Relaxed surfaces of AlZnCu2Pt4 (P4/mmm)

Miller indices refer to the conventional cell with roughly a = 3.9 Å, c = 7.1 Å. A slab's termination, or an adsorbate's site, needn't be the most stable one. Unless it was free, the lattice is the bulk crystal's, which may come from another functional.

A (112) slab with H added as an adsorbate (Al8Cu16HPt32Zn8), relaxed in RPBE with the first 32 atoms held:
65
Lattice="5.6919 9.1441 0 -5.6919 9.1441 0 0 0 20.9576" pbc="T T F"
Zn 0 2.866 5.779
Cu 0 7.488 5.751
Zn 0 12.01 5.779
Cu 0 16.632 5.751
Al -2.846 7.462 5.92
Al 2.846 7.462 5.92
Cu -2.846 12.042 5.853
Cu 2.846 12.042 5.853
Pt -1.407 5.25 6.001
Pt 1.407 5.25 6.001
Pt -4.258 9.717 5.975
Pt -1.434 9.717 5.975
Pt 1.434 9.717 5.975
Pt 4.258 9.717 5.975
Pt -1.407 14.394 6.001
Pt 1.407 14.394 6.001
Pt -1.424 3.297 8.103
Pt 1.424 3.297 8.103
Pt -4.287 7.79 8.071
Pt -1.405 7.79 8.071
Pt 1.405 7.79 8.071
Pt 4.287 7.79 8.071
Pt -1.424 12.441 8.103
Pt 1.424 12.441 8.103
Cu 0 1.004 8.177
Cu -2.846 5.557 8.185
Al 0 5.563 8.159
Cu 2.846 5.557 8.185
Zn -2.846 10.129 8.163
Cu 0 10.148 8.177
Zn 2.846 10.129 8.163
Al 0 14.707 8.159
Cu 0.014 3.872 10.289
Cu -2.846 8.426 10.283
Zn 0.004 8.447 10.293
Cu 2.846 8.424 10.288
Al -2.846 13.019 10.33
Cu -0.014 13.016 10.289
Al 2.846 13.013 10.3
Zn -0.004 17.591 10.293
Pt -1.42 6.133 10.354
Pt 1.422 6.127 10.362
Pt -4.246 10.784 10.385
Pt -1.445 10.784 10.385
Pt 1.44 10.787 10.384
Pt 4.252 10.787 10.384
Pt -1.422 15.271 10.362
Pt 1.42 15.277 10.354
Al -0.005 1.964 12.538
Pt -1.437 4.19 12.458
Pt 1.417 4.179 12.53
Pt -4.279 8.852 12.481
Pt -1.413 8.852 12.481
Pt 1.408 8.866 12.487
Pt 4.284 8.866 12.487
Al 0.005 11.108 12.538
Pt -1.417 13.323 12.53
Pt 1.437 13.334 12.458
Cu -0.005 6.539 12.6
Cu 0.005 15.683 12.6
Zn -2.846 6.562 12.683
Zn 2.846 6.594 12.658
Cu -2.846 11.069 12.726
Cu 2.846 11.098 12.699
H -2.846 12.869 13.543

A (112) slab with H added as an adsorbate (Al8Cu16HPt32Zn8), relaxed in RPBE with the first 32 atoms held:
65
Lattice="5.6919 9.1441 0 -5.6919 9.1441 0 0 0 20.9576" pbc="T T F"
Zn 0 2.866 5.779
Cu 0 7.488 5.751
Zn 0 12.01 5.779
Cu 0 16.632 5.751
Al -2.846 7.462 5.92
Al 2.846 7.462 5.92
Cu -2.846 12.042 5.853
Cu 2.846 12.042 5.853
Pt -1.407 5.25 6.001
Pt 1.407 5.25 6.001
Pt -4.258 9.717 5.975
Pt -1.434 9.717 5.975
Pt 1.434 9.717 5.975
Pt 4.258 9.717 5.975
Pt -1.407 14.394 6.001
Pt 1.407 14.394 6.001
Pt -1.424 3.297 8.103
Pt 1.424 3.297 8.103
Pt -4.287 7.79 8.071
Pt -1.405 7.79 8.071
Pt 1.405 7.79 8.071
Pt 4.287 7.79 8.071
Pt -1.424 12.441 8.103
Pt 1.424 12.441 8.103
Cu 0 1.004 8.177
Cu -2.846 5.557 8.185
Al 0 5.563 8.159
Cu 2.846 5.557 8.185
Zn -2.846 10.129 8.163
Cu 0 10.148 8.177
Zn 2.846 10.129 8.163
Al 0 14.707 8.159
Cu 0 3.867 10.274
Cu -2.83 8.424 10.296
Cu 2.83 8.424 10.296
Zn 0.001 8.45 10.323
Al -2.845 13.008 10.294
Cu 0 13.011 10.275
Al 2.845 13.008 10.294
Zn 0 17.585 10.291
Pt -1.417 6.128 10.356
Pt 1.417 6.128 10.356
Pt -4.251 10.779 10.384
Pt -1.444 10.775 10.391
Pt 1.444 10.775 10.391
Pt 4.251 10.779 10.384
Pt -1.423 15.275 10.357
Pt 1.424 15.276 10.357
Al 0 1.952 12.539
Pt -1.438 4.163 12.453
Pt 1.438 4.162 12.452
Pt -4.278 8.849 12.478
Pt 4.279 8.849 12.478
Al 0 11.115 12.521
Pt -1.44 13.314 12.455
Pt 1.441 13.314 12.454
Cu 0.001 6.488 12.629
Pt -1.425 8.834 12.556
Pt 1.426 8.834 12.558
Cu 0 15.67 12.603
Zn -2.861 6.544 12.682
Zn 2.861 6.543 12.681
Cu -2.849 11.073 12.696
Cu 2.85 11.074 12.696
H 0 8.244 13.498

A (112) slab with OH added as an adsorbate (Al8Cu16HOPt32Zn8), relaxed in RPBE with the first 32 atoms held:
66
Lattice="5.6919 9.1441 0 -5.6919 9.1441 0 0 0 20.9576" pbc="T T F"
Zn 0 2.866 5.779
Cu 0 7.488 5.751
Zn 0 12.01 5.779
Cu 0 16.632 5.751
Al -2.846 7.462 5.92
Al 2.846 7.462 5.92
Cu -2.846 12.042 5.853
Cu 2.846 12.042 5.853
Pt -1.407 5.25 6.001
Pt 1.407 5.25 6.001
Pt -4.258 9.717 5.975
Pt -1.434 9.717 5.975
Pt 1.434 9.717 5.975
Pt 4.258 9.717 5.975
Pt -1.407 14.394 6.001
Pt 1.407 14.394 6.001
Pt -1.424 3.297 8.103
Pt 1.424 3.297 8.103
Pt -4.287 7.79 8.071
Pt -1.405 7.79 8.071
Pt 1.405 7.79 8.071
Pt 4.287 7.79 8.071
Pt -1.424 12.441 8.103
Pt 1.424 12.441 8.103
Cu 0 1.004 8.177
Cu -2.846 5.557 8.185
Al 0 5.563 8.159
Cu 2.846 5.557 8.185
Zn -2.846 10.129 8.163
Cu 0 10.148 8.177
Zn 2.846 10.129 8.163
Al 0 14.707 8.159
Cu -2.865 8.446 10.245
Cu -0.006 3.877 10.268
Cu 2.843 8.443 10.273
Zn 0.002 8.463 10.261
Al -2.856 13.007 10.27
Cu -0.005 13.025 10.256
Al 2.85 13.016 10.283
Pt -1.426 15.299 10.343
Pt 1.417 15.286 10.346
Zn -0.003 17.606 10.289
Pt -1.432 6.137 10.367
Pt 1.417 6.139 10.357
Pt -4.227 10.797 10.421
Pt 1.429 10.802 10.423
Pt 4.25 10.786 10.387
Pt -1.41 10.811 10.496
Pt 1.421 4.143 12.442
Pt -1.448 8.682 12.404
Pt 1.429 13.292 12.422
Pt -1.471 13.452 12.386
Al -0.001 1.931 12.545
Pt -1.451 4.125 12.458
Pt -4.286 8.822 12.481
Pt 1.386 8.804 12.465
Pt 4.277 8.84 12.486
Cu 0.006 6.45 12.615
Cu 0.025 15.677 12.605
Zn -2.888 6.486 12.702
Zn 2.821 6.565 12.695
Al 0.032 11.048 12.706
Cu 2.826 11.041 12.713
Cu -2.853 11.043 12.775
O -1.019 11.239 14.181
H -0.852 11.917 14.858

A (112) slab with OH added as an adsorbate (Al8Cu16HOPt32Zn8), relaxed in RPBE with the first 32 atoms held:
66
Lattice="5.6919 9.1441 0 -5.6919 9.1441 0 0 0 20.9576" pbc="T T F"
Zn 0 2.866 5.779
Cu 0 7.488 5.751
Zn 0 12.01 5.779
Cu 0 16.632 5.751
Al -2.846 7.462 5.92
Al 2.846 7.462 5.92
Cu -2.846 12.042 5.853
Cu 2.846 12.042 5.853
Pt -1.407 5.25 6.001
Pt 1.407 5.25 6.001
Pt -4.258 9.717 5.975
Pt -1.434 9.717 5.975
Pt 1.434 9.717 5.975
Pt 4.258 9.717 5.975
Pt -1.407 14.394 6.001
Pt 1.407 14.394 6.001
Pt -1.424 3.297 8.103
Pt 1.424 3.297 8.103
Pt -4.287 7.79 8.071
Pt -1.405 7.79 8.071
Pt 1.405 7.79 8.071
Pt 4.287 7.79 8.071
Pt -1.424 12.441 8.103
Pt 1.424 12.441 8.103
Cu 0 1.004 8.177
Cu -2.846 5.557 8.185
Al 0 5.563 8.159
Cu 2.846 5.557 8.185
Zn -2.846 10.129 8.163
Cu 0 10.148 8.177
Zn 2.846 10.129 8.163
Al 0 14.707 8.159
Cu 0 3.894 10.252
Pt -1.422 6.156 10.348
Pt 1.422 6.156 10.348
Cu -2.847 8.45 10.258
Zn 0 8.458 10.283
Cu 2.847 8.45 10.258
Al -2.835 13.014 10.271
Cu 0 13.022 10.267
Al 2.835 13.014 10.271
Zn 0 17.615 10.264
Pt -1.447 10.784 10.387
Pt 1.447 10.784 10.387
Pt -1.424 15.283 10.363
Pt 1.424 15.283 10.363
Pt -4.28 10.82 10.479
Pt 4.28 10.82 10.479
Pt -1.46 4.168 12.396
Pt 1.46 4.168 12.396
Pt -4.27 8.743 12.436
Pt 4.27 8.743 12.436
Pt -1.434 13.261 12.449
Pt 1.434 13.261 12.449
Pt -1.406 8.802 12.476
Pt 1.406 8.802 12.476
Al 0 11.054 12.539
Cu 0 6.477 12.604
Cu 0 15.585 12.611
Zn -2.835 6.5 12.696
Zn 2.835 6.5 12.696
Cu -2.83 11.017 12.708
Cu 2.83 11.017 12.708
Al 0 1.884 12.824
O 0 1.921 14.587
H 0 2.762 15.067
